Relaxed surfaces of B2S2O9 (C2)

Miller indices refer to the conventional cell with roughly a = 7.8 Å, b = 4.2 Å, c = 8.7 Å, beta = 94.7°. A slab's termination, or an adsorbate's site, needn't be the most stable one. Unless it was free, the lattice is the bulk crystal's, which may come from another functional.

A (001) slab (4 B, 18 O and 4 S atoms), relaxed in r2SCAN+rVV10:
26
Lattice="4.1508 0 0 -2.0754 3.8847 0 0 0 29.1051" pbc="T T F"
O 2.683 1.63 6.779
O 0.981 0.486 8.028
S 2.086 1.512 8.046
O 1.409 2.754 8.581
B 0.005 0.127 9.102
O 3.052 1.139 9.159
O 0.599 0.001 10.339
O 0.963 2.756 11.506
B 2.072 3.761 11.572
O 3.478 1.134 12.09
S 0.002 2.377 12.621
O -1.107 3.397 12.654
O 0.619 2.257 13.878
O 2.694 0.867 15.227
S 2.078 0.747 16.484
O -1.107 3.611 16.451
O 1.402 1.989 17.016
B 2.072 3.248 17.533
O 3.038 0.368 17.599
O -1.477 3.123 18.766
O 0.977 1.985 19.946
B 2.08 2.997 20.003
O 3.484 0.369 20.525
S 0.01 1.612 21.059
O -1.094 2.638 21.077
O 0.608 1.494 22.326
